Relaxed surfaces of TiPt4Zn3 (Pmma)

Miller indices refer to the conventional cell with roughly a = 9.1 Å, b = 5.7 Å, c = 4.6 Å. A slab's termination, or an adsorbate's site, needn't be the most stable one. Unless it was free, the lattice is the bulk crystal's, which may come from another functional.

A (100) slab (16 Pt, 4 Ti and 12 Zn atoms), relaxed in r2SCAN with the first 16 atoms held:
32
Lattice="4.5821 0 0 0 5.6421 0 0 0 30.4059" pbc="T T F"
Ti 0 0 11.837
Pt 2.291 1.422 11.837
Zn 0 2.821 11.837
Pt 2.291 4.22 11.837
Zn 2.712 0 14.081
Pt 0.427 1.427 14.081
Zn 2.719 2.821 14.081
Pt 0.427 4.215 14.081
Ti 0 0 16.325
Pt 2.291 1.422 16.325
Zn 0 2.821 16.325
Pt 2.291 4.22 16.325
Zn 1.87 0 18.569
Pt 4.155 1.427 18.569
Zn 1.863 2.821 18.569
Pt 4.155 4.215 18.569
Zn 4.09 2.821 7.137
Ti 4.096 0 7.405
Pt 1.807 1.451 7.473
Pt 1.807 4.191 7.473
Zn 1.83 0 9.604
Pt 4.112 1.432 9.566
Pt 4.112 4.21 9.566
Zn 1.814 2.821 9.662
Pt 2.271 1.418 20.794
Zn 4.562 2.821 20.79
Pt 2.271 4.224 20.794
Ti 4.559 0 20.862
Pt 0.166 1.416 22.964
Pt 0.166 4.226 22.964
Zn 2.468 0 23.107
Zn 2.486 2.821 23.089

A (001) slab (24 Pt, 6 Ti and 18 Zn atoms), relaxed in r2SCAN with the first 16 atoms held:
48
Lattice="5.6421 0 0 0 8.9748 0 0 0 27.0107" pbc="T T F"
Zn 0 6.731 11.939
Zn 2.821 6.731 11.932
Pt 1.422 0 12.36
Pt 4.22 0 12.36
Pt 1.422 4.487 12.36
Pt 4.22 4.487 12.36
Zn 0 2.244 12.781
Zn 2.821 2.244 12.788
Pt 1.427 6.731 14.224
Pt 4.215 6.731 14.224
Ti 0 0 14.651
Zn 2.821 0 14.651
Ti 0 4.487 14.651
Zn 2.821 4.487 14.651
Pt 1.427 2.244 15.079
Pt 4.215 2.244 15.079
Zn 0 6.731 7.507
Zn 2.821 6.731 7.505
Pt 1.405 0.02 7.847
Pt 4.237 0.02 7.847
Pt 1.405 4.467 7.847
Pt 4.237 4.467 7.847
Zn 0 2.244 7.923
Zn 2.821 2.244 7.943
Pt 1.422 6.731 9.759
Pt 4.22 6.731 9.759
Ti 0 0.04 9.988
Zn 2.821 0.054 10.042
Ti 0 4.447 9.988
Zn 2.821 4.433 10.042
Pt 1.415 2.244 10.513
Pt 4.227 2.244 10.513
Zn 2.821 6.731 16.528
Zn 0 6.731 16.579
Pt 1.431 4.502 16.956
Pt 4.211 4.502 16.956
Pt 1.431 8.96 16.956
Pt 4.211 8.96 16.956
Zn 0 2.244 17.297
Zn 2.821 2.244 17.296
Pt 1.457 6.731 18.835
Pt 4.185 6.731 18.835
Ti 0 4.542 19.139
Ti 0 8.92 19.139
Pt 1.441 2.244 19.439
Pt 4.202 2.244 19.439
Zn 2.821 4.551 19.46
Zn 2.821 8.911 19.46

A (221) slab (40 Pt, 10 Ti and 30 Zn atoms), relaxed in r2SCAN:
80
Lattice="10.601 0 0 3.0028 10.3343 0 0 0 23.5917" pbc="T T F"
Zn 1.626 1.305 7.317
Zn 10.347 3.669 7.31
Zn 11.943 8.804 7.349
Zn 8.372 6.296 7.39
Pt 9.602 1.072 7.496
Zn 5.043 4.132 7.512
Pt 11.124 6.257 7.545
Ti 6.802 1.112 7.634
Pt 7.69 3.652 7.612
Ti 3.146 6.45 7.646
Pt 3.987 9.08 7.628
Zn 6.671 9.265 7.6
Pt 2.397 3.921 7.654
Pt 9.299 8.756 7.718
Pt 4.166 1.598 7.839
Pt 5.757 6.743 7.77
Zn 8.691 2.353 9.533
Pt 9.492 4.952 9.511
Pt 10.995 10.072 9.538
Ti 0.043 0.06 9.584
Pt 6 2.648 9.648
Pt 11.338 2.644 9.622
Ti 6.835 5.193 9.569
Zn 8.291 10.321 9.632
Zn 1.546 5.224 9.7
Zn 10.351 7.478 9.656
Pt 7.697 7.699 9.732
Pt 2.652 0.372 9.821
Pt 2.387 7.802 9.782
Zn 5.048 8.111 9.835
Zn 3.377 2.984 9.861
Pt 4.19 5.534 9.885
Zn 7.102 1.19 11.568
Pt 7.931 3.745 11.617
Pt 9.762 1.486 11.729
Zn 8.773 6.313 11.693
Pt 9.471 8.939 11.667
Pt 4.49 1.511 11.77
Zn 5.3 4.063 11.796
Ti 10.601 4.063 11.796
Pt 6.111 6.616 11.822
Ti 6.802 9.23 11.796
Zn 12.102 9.23 11.796
Zn 1.828 1.814 11.899
Pt 11.44 6.641 11.863
Pt 4.133 9.522 11.924
Pt 2.67 4.381 11.975
Zn 3.499 6.936 12.023
Pt 6.411 2.592 13.707
Zn 7.224 5.143 13.73
Zn 5.553 0.016 13.756
Pt 8.214 0.325 13.81
Pt 7.949 7.754 13.771
Pt 2.904 0.427 13.86
Zn 0.25 0.649 13.936
Zn 9.055 2.903 13.892
Pt 4.601 5.479 13.943
Ti 3.766 2.934 14.023
Pt 9.864 5.482 13.969
Zn 5.313 8.14 13.96
Ti 10.557 8.066 14.007
Pt 1.109 3.175 14.081
Zn 1.91 5.773 14.059
Pt 2.609 8.388 14.053
Pt 4.844 1.384 15.822
Pt 6.435 6.529 15.753
Ti 7.455 1.677 15.945
Pt 8.204 4.206 15.938
Pt 4.305 9.704 15.873
Pt 10.078 1.869 16.046
Pt 2.91 4.474 15.98
Ti 3.799 7.015 15.958
Zn 6.933 9.196 15.991
Pt 9.617 9.381 15.963
Zn 5.558 3.994 16.079
Pt 11.6 7.054 16.095
Zn 2.229 1.83 16.202
Zn 12.262 9.657 16.243
Zn 10.855 4.457 16.282
Zn 8.975 6.822 16.275
